Relaxed structures from a DFT study of AlCl3 adsorbed on fluorinated hexagonal La2O3(0001), with 15.0 F per nm²

They can include metastable forms and reference structures, such as a clean host or a free molecule. Learned potentials proposed many of the starting structures, and made any amorphous part.

A slab (F18La36O45), relaxed in r2SCAN+rVV10 with the first 45 atoms held:
99
Lattice="11.7859 0 0 -5.893 10.2069 0 0 0 28" pbc="T T F"
O 1.963 1.134 5
O 5.891 1.134 5
O 9.82 1.134 5
O -0.001 4.536 5
O 3.927 4.536 5
O 7.856 4.536 5
O -1.966 7.938 5
O 1.963 7.938 5
O 5.891 7.938 5
La -0.001 2.267 5.603
La 3.928 2.267 5.603
La 7.856 2.267 5.603
La -1.965 5.67 5.603
La 1.963 5.67 5.603
La 5.892 5.67 5.603
La -3.93 9.072 5.603
La -0.001 9.072 5.603
La 3.928 9.072 5.603
O 3.926 0 7.106
O 7.855 0 7.106
O 11.784 0 7.106
O 1.962 3.402 7.106
O 5.891 3.402 7.106
O 9.82 3.402 7.106
O -0.002 6.805 7.106
O 3.926 6.805 7.106
O 7.855 6.805 7.106
La 1.96 1.131 8.585
La 5.888 1.131 8.585
La 9.817 1.131 8.585
La -0.005 4.533 8.585
La 3.924 4.533 8.585
La 7.853 4.533 8.585
La -1.969 7.936 8.585
La 1.96 7.936 8.585
La 5.888 7.936 8.585
O -0.004 2.265 9.241
O 3.924 2.265 9.241
O 7.853 2.265 9.241
O -1.968 5.668 9.241
O 1.96 5.668 9.241
O 5.889 5.668 9.241
O -3.933 9.07 9.241
O -0.004 9.07 9.241
O 3.924 9.07 9.241
O 2.007 1.1 10.961
O -2.035 7.9 10.974
O 5.877 7.995 10.974
O 9.712 1.04 11.11
O 5.885 1.28 11.114
O 3.958 4.523 11.143
O -0.009 4.565 11.121
O 1.983 7.914 11.132
O 7.945 4.476 11.152
La 7.877 2.24 11.729
La 3.815 2.258 11.682
La 1.967 5.645 11.743
La -1.91 5.747 11.712
La 5.968 5.786 11.706
La 3.944 8.984 11.695
La -3.931 9.085 11.74
La 0.024 2.176 11.755
La -0.105 9.102 11.75
O 1.75 3.01 13.189
O -0.298 7.232 13.222
O 4.462 6.73 13.251
O -4.072 7.165 13.396
O -2.161 10.004 13.375
O -5.572 10.187 13.392
O 1.149 9.946 13.541
O -1.293 2.844 13.562
F 6.154 4.287 13.616
F 4.311 2.532 14.109
O 1.94 5.709 14.146
F 3.663 9.222 14.15
F -2.067 5.344 14.198
F 7.839 2.375 14.27
La 2.164 1.179 14.773
La 0.177 4.292 14.833
La -2.069 7.802 14.783
La 5.826 8.123 14.784
La 3.964 4.921 14.892
La 1.604 7.924 14.851
La 9.942 1.219 15.139
La 5.929 1.01 15.153
La 7.804 4.58 15.428
F -3.915 9.118 15.633
F 0.225 2.111 15.881
F 2.332 3.584 15.929
F 5.932 5.951 15.881
F -0.125 6.407 15.913
F 3.574 7.084 15.949
F -0.281 8.994 15.904
F 7.963 0.291 16.183
F 6.051 3.224 16.204
F 3.899 0.901 16.289
F 9.599 3.358 16.284
F 5.205 9.778 16.303
F -3.196 6.482 16.403

A slab (AlCl3F18La36O45), relaxed in r2SCAN+rVV10 with the first 45 atoms held:
103
Lattice="11.7859 0 0 -5.893 10.2069 0 0 0 32" pbc="T T F"
O 1.963 1.134 5
O 5.891 1.134 5
O 9.82 1.134 5
O -0.001 4.536 5
O 3.927 4.536 5
O 7.856 4.536 5
O -1.966 7.938 5
O 1.963 7.938 5
O 5.891 7.938 5
La -0.001 2.267 5.603
La 3.928 2.267 5.603
La 7.856 2.267 5.603
La -1.965 5.67 5.603
La 1.963 5.67 5.603
La 5.892 5.67 5.603
La -3.93 9.072 5.603
La -0.001 9.072 5.603
La 3.928 9.072 5.603
O 3.926 0 7.106
O 7.855 0 7.106
O 11.784 0 7.106
O 1.962 3.402 7.106
O 5.891 3.402 7.106
O 9.82 3.402 7.106
O -0.002 6.805 7.106
O 3.926 6.805 7.106
O 7.855 6.805 7.106
La 1.96 1.131 8.585
La 5.888 1.131 8.585
La 9.817 1.131 8.585
La -0.005 4.533 8.585
La 3.924 4.533 8.585
La 7.853 4.533 8.585
La -1.969 7.936 8.585
La 1.96 7.936 8.585
La 5.888 7.936 8.585
O -0.004 2.265 9.241
O 3.924 2.265 9.241
O 7.853 2.265 9.241
O -1.968 5.668 9.241
O 1.96 5.668 9.241
O 5.889 5.668 9.241
O -3.933 9.07 9.241
O -0.004 9.07 9.241
O 3.924 9.07 9.241
O 2 1.109 10.959
O -2.023 7.89 10.989
O 5.877 7.991 10.964
O 9.719 1.055 11.113
O 5.877 1.27 11.089
O 3.949 4.52 11.124
O -0.002 4.587 11.127
O 1.976 7.907 11.138
O 7.955 4.468 11.162
La 7.861 2.216 11.728
La 3.818 2.263 11.668
La -1.914 5.737 11.717
La 5.959 5.781 11.693
La 3.943 8.983 11.675
La -3.939 9.088 11.715
La 0.032 2.197 11.756
La 1.986 5.643 11.794
La -0.091 9.105 11.755
O 1.779 3.076 13.163
O 4.373 6.704 13.169
O -0.259 7.311 13.321
O -2.179 9.996 13.337
O -4.081 7.147 13.365
O -5.562 10.193 13.365
O 1.182 10.031 13.506
O -1.23 2.862 13.604
F 6.141 4.285 13.597
F 4.342 2.513 14.086
F 3.683 9.252 14.109
F -1.989 5.384 14.222
F 7.871 2.402 14.259
O 1.876 5.735 14.294
La 2.187 1.185 14.738
La -2.107 7.886 14.725
La 5.826 8.121 14.767
La 0.19 4.238 14.921
La 3.959 4.919 14.886
La 1.681 8.012 14.865
La 5.96 1.042 15.172
La 9.955 1.221 15.15
La 7.826 4.607 15.383
F -3.956 9.154 15.61
F 5.944 5.933 15.829
F 3.732 7.146 15.816
F -0.269 8.993 15.849
F 0.256 2.039 15.884
F 2.41 3.475 15.876
F 7.984 0.263 16.155
F 3.914 0.832 16.239
F 6.075 3.24 16.186
F -0.354 6.454 16.193
F 9.597 3.363 16.258
F -3.25 6.541 16.316
F 5.172 9.744 16.288
Al -0.063 6.478 17.939
Cl 1.743 7.614 17.996
Cl 0.294 4.385 18.147
Cl -1.657 7.334 18.969

A slab (AlCl3F18La36O45), relaxed in r2SCAN+rVV10 with the first 45 atoms held:
103
Lattice="11.7859 0 0 -5.893 10.2069 0 0 0 32" pbc="T T F"
O 1.963 1.134 5
O 5.891 1.134 5
O 9.82 1.134 5
O -0.001 4.536 5
O 3.927 4.536 5
O 7.856 4.536 5
O -1.966 7.938 5
O 1.963 7.938 5
O 5.891 7.938 5
La -0.001 2.267 5.603
La 3.928 2.267 5.603
La 7.856 2.267 5.603
La -1.965 5.67 5.603
La 1.963 5.67 5.603
La 5.892 5.67 5.603
La -3.93 9.072 5.603
La -0.001 9.072 5.603
La 3.928 9.072 5.603
O 3.926 0 7.106
O 7.855 0 7.106
O 11.784 0 7.106
O 1.962 3.402 7.106
O 5.891 3.402 7.106
O 9.82 3.402 7.106
O -0.002 6.805 7.106
O 3.926 6.805 7.106
O 7.855 6.805 7.106
La 1.96 1.131 8.585
La 5.888 1.131 8.585
La 9.817 1.131 8.585
La -0.005 4.533 8.585
La 3.924 4.533 8.585
La 7.853 4.533 8.585
La -1.969 7.936 8.585
La 1.96 7.936 8.585
La 5.888 7.936 8.585
O -0.004 2.265 9.241
O 3.924 2.265 9.241
O 7.853 2.265 9.241
O -1.968 5.668 9.241
O 1.96 5.668 9.241
O 5.889 5.668 9.241
O -3.933 9.07 9.241
O -0.004 9.07 9.241
O 3.924 9.07 9.241
O 2.012 1.103 10.959
O -2.037 7.908 10.973
O 5.884 7.986 10.975
O 9.707 1.031 11.09
O 5.894 1.295 11.13
O 3.961 4.531 11.145
O -0.018 4.571 11.115
O 1.986 7.903 11.116
O 7.931 4.475 11.168
La 0.01 2.172 11.74
La 7.905 2.241 11.75
La 3.818 2.266 11.677
La -1.917 5.745 11.704
La 5.957 5.785 11.739
La 3.941 8.975 11.695
La -3.94 9.091 11.724
La -0.09 9.097 11.716
La 1.964 5.637 11.754
O 1.71 3.041 13.152
O -0.287 7.226 13.192
O 4.45 6.769 13.258
O -4.068 7.22 13.389
O -2.058 10.076 13.39
O -5.555 10.202 13.357
O -1.388 2.84 13.499
O 1.204 9.96 13.475
F 6.165 4.414 13.775
F 4.32 2.64 14.096
F 3.678 9.258 14.142
F -2.107 5.373 14.198
O 1.942 5.738 14.171
F 7.749 2.452 14.37
La -2.063 7.842 14.734
La 2.139 1.232 14.752
La 0.137 4.315 14.801
La 5.835 8.161 14.79
La 1.617 7.947 14.85
La 5.867 0.961 15.007
La 3.933 4.99 14.988
La 9.886 1.251 15.136
La 7.854 4.669 15.54
F -3.899 9.177 15.595
F 0.187 2.123 15.817
F 2.257 3.559 15.847
F 5.951 5.999 15.933
F -0.141 6.427 15.88
F 3.585 7.181 15.949
F -0.294 9.013 15.865
F 7.905 0.287 16.114
F 3.893 1.007 16.237
F 9.718 3.446 16.221
F 5.204 9.835 16.276
F 5.89 3.194 16.395
F -3.17 6.608 16.39
Al 5.673 3.339 18.154
Cl 3.97 4.596 18.248
Cl 7.503 4.394 18.547
Cl 5.645 1.399 18.915

A slab (AlCl3F18La36O45), relaxed in r2SCAN+rVV10 with the first 45 atoms held:
103
Lattice="11.7859 0 0 -5.893 10.2069 0 0 0 32" pbc="T T F"
O 1.963 1.134 5
O 5.891 1.134 5
O 9.82 1.134 5
O -0.001 4.536 5
O 3.927 4.536 5
O 7.856 4.536 5
O -1.966 7.938 5
O 1.963 7.938 5
O 5.891 7.938 5
La -0.001 2.267 5.603
La 3.928 2.267 5.603
La 7.856 2.267 5.603
La -1.965 5.67 5.603
La 1.963 5.67 5.603
La 5.892 5.67 5.603
La -3.93 9.072 5.603
La -0.001 9.072 5.603
La 3.928 9.072 5.603
O 3.926 0 7.106
O 7.855 0 7.106
O 11.784 0 7.106
O 1.962 3.402 7.106
O 5.891 3.402 7.106
O 9.82 3.402 7.106
O -0.002 6.805 7.106
O 3.926 6.805 7.106
O 7.855 6.805 7.106
La 1.96 1.131 8.585
La 5.888 1.131 8.585
La 9.817 1.131 8.585
La -0.005 4.533 8.585
La 3.924 4.533 8.585
La 7.853 4.533 8.585
La -1.969 7.936 8.585
La 1.96 7.936 8.585
La 5.888 7.936 8.585
O -0.004 2.265 9.241
O 3.924 2.265 9.241
O 7.853 2.265 9.241
O -1.968 5.668 9.241
O 1.96 5.668 9.241
O 5.889 5.668 9.241
O -3.933 9.07 9.241
O -0.004 9.07 9.241
O 3.924 9.07 9.241
O 1.894 1.068 11.014
O 5.822 1.165 11.028
O 7.905 4.538 10.998
O 5.904 7.931 10.953
O 3.983 4.537 11.065
O -0.068 4.604 11.141
O -1.872 7.899 11.098
O 9.762 1.11 11.235
O 1.993 7.959 11.165
La 5.938 5.718 11.648
La 3.766 2.256 11.694
La 7.752 2.261 11.691
La -2.025 5.683 11.676
La -3.909 9.029 11.711
La 4.019 9.023 11.705
La 0.035 9.145 11.749
La 0.062 2.318 11.807
La 2.01 5.57 11.851
O 1.989 3.344 12.744
O 6.138 9.777 13.211
F 9.209 3.357 13.322
O 4.435 6.608 13.26
F 6.348 4.02 13.424
O -3.929 6.821 13.419
O -2.426 9.998 13.519
O 7.372 0.927 13.661
O 0.079 8.07 13.773
F 4.409 2.531 14.03
F -1.444 5.572 14.135
F 3.444 9.146 14.143
O -0.234 2.319 14.323
O 1.822 5.722 14.446
La 1.596 0.899 14.761
La 5.691 8.01 14.769
La 3.916 4.88 14.859
La -1.988 7.992 14.864
La 9.49 1.333 14.991
La 8.064 4.849 14.975
La 5.814 1.164 15.324
La 1.608 7.901 15.434
La 0.255 4.33 15.537
F 2.408 3.082 15.558
F 6.016 5.74 15.696
F -4.073 8.932 15.711
F 7.481 2.697 15.856
F 5.283 10.124 15.864
F 3.821 7.155 15.997
F -1.951 3.574 16.091
F -0.46 9.247 16.218
F 7.905 0.015 16.271
F -0.177 6.581 16.282
F -3.027 6.472 16.355
F 3.453 1.054 16.476
F 4.694 3.179 16.597
Al 3.123 2.622 17.371
Cl 0.854 2.034 17.563
Cl 2.515 4.918 17.612
Cl 3.863 2.136 19.297

A slab (F18La36O45), relaxed in r2SCAN+rVV10 with the first 45 atoms held:
99
Lattice="11.7859 0 0 -5.893 10.2069 0 0 0 28" pbc="T T F"
O 1.963 1.134 5
O 5.891 1.134 5
O 9.82 1.134 5
O -0.001 4.536 5
O 3.927 4.536 5
O 7.856 4.536 5
O -1.966 7.938 5
O 1.963 7.938 5
O 5.891 7.938 5
La -0.001 2.267 5.603
La 3.928 2.267 5.603
La 7.856 2.267 5.603
La -1.965 5.67 5.603
La 1.963 5.67 5.603
La 5.892 5.67 5.603
La -3.93 9.072 5.603
La -0.001 9.072 5.603
La 3.928 9.072 5.603
O 3.926 0 7.106
O 7.855 0 7.106
O 11.784 0 7.106
O 1.962 3.402 7.106
O 5.891 3.402 7.106
O 9.82 3.402 7.106
O -0.002 6.805 7.106
O 3.926 6.805 7.106
O 7.855 6.805 7.106
La 1.96 1.131 8.585
La 5.888 1.131 8.585
La 9.817 1.131 8.585
La -0.005 4.533 8.585
La 3.924 4.533 8.585
La 7.853 4.533 8.585
La -1.969 7.936 8.585
La 1.96 7.936 8.585
La 5.888 7.936 8.585
O -0.004 2.265 9.241
O 3.924 2.265 9.241
O 7.853 2.265 9.241
O -1.968 5.668 9.241
O 1.96 5.668 9.241
O 5.889 5.668 9.241
O -3.933 9.07 9.241
O -0.004 9.07 9.241
O 3.924 9.07 9.241
O 5.86 7.93 10.938
O 1.915 1.099 11.007
O 7.887 4.522 10.995
O 5.843 1.169 11.063
O 3.979 4.508 11.068
O -1.872 7.892 11.063
O 9.78 1.125 11.213
O -0.044 4.61 11.227
O 1.973 7.962 11.197
La 3.795 2.243 11.693
La 7.785 2.275 11.717
La -2.052 5.692 11.657
La 5.947 5.731 11.681
La -3.928 9.005 11.722
La 4.019 9.035 11.71
La 0.066 2.276 11.776
La 2.076 5.603 11.827
La -0.027 9.149 11.771
O 2.005 3.329 12.918
O -5.647 9.821 13.18
F 9.33 3.531 13.272
O 4.46 6.602 13.284
O 7.703 6.767 13.315
O -2.42 9.984 13.325
F 6.242 3.976 13.502
O 7.523 1.086 13.741
O 0.114 8.377 13.931
F 4.24 2.354 14.124
F -1.491 5.92 14.075
F 3.504 9.169 14.183
O -0.168 2.268 14.265
O 1.927 5.857 14.328
La 1.879 1.094 14.646
La 5.694 8.073 14.759
La 3.983 4.767 14.881
La 9.598 1.392 15.011
La 0.263 4.445 14.989
La 8.09 4.973 14.952
La -1.86 8.311 15.116
La 5.98 1.286 15.472
La 1.727 7.972 15.466
F -4.103 9.053 15.588
F 6.057 5.831 15.684
F 7.739 2.782 15.932
F 2.155 3.32 15.889
F 3.74 0.486 16.05
F -1.776 3.756 15.996
F 5.33 10.196 15.983
F 3.816 6.976 16.123
F 0.024 6.52 16.281
F -3.005 6.631 16.33
F 8.091 0.084 16.353
F 5.146 3.304 16.352
F -0.131 9.236 16.497
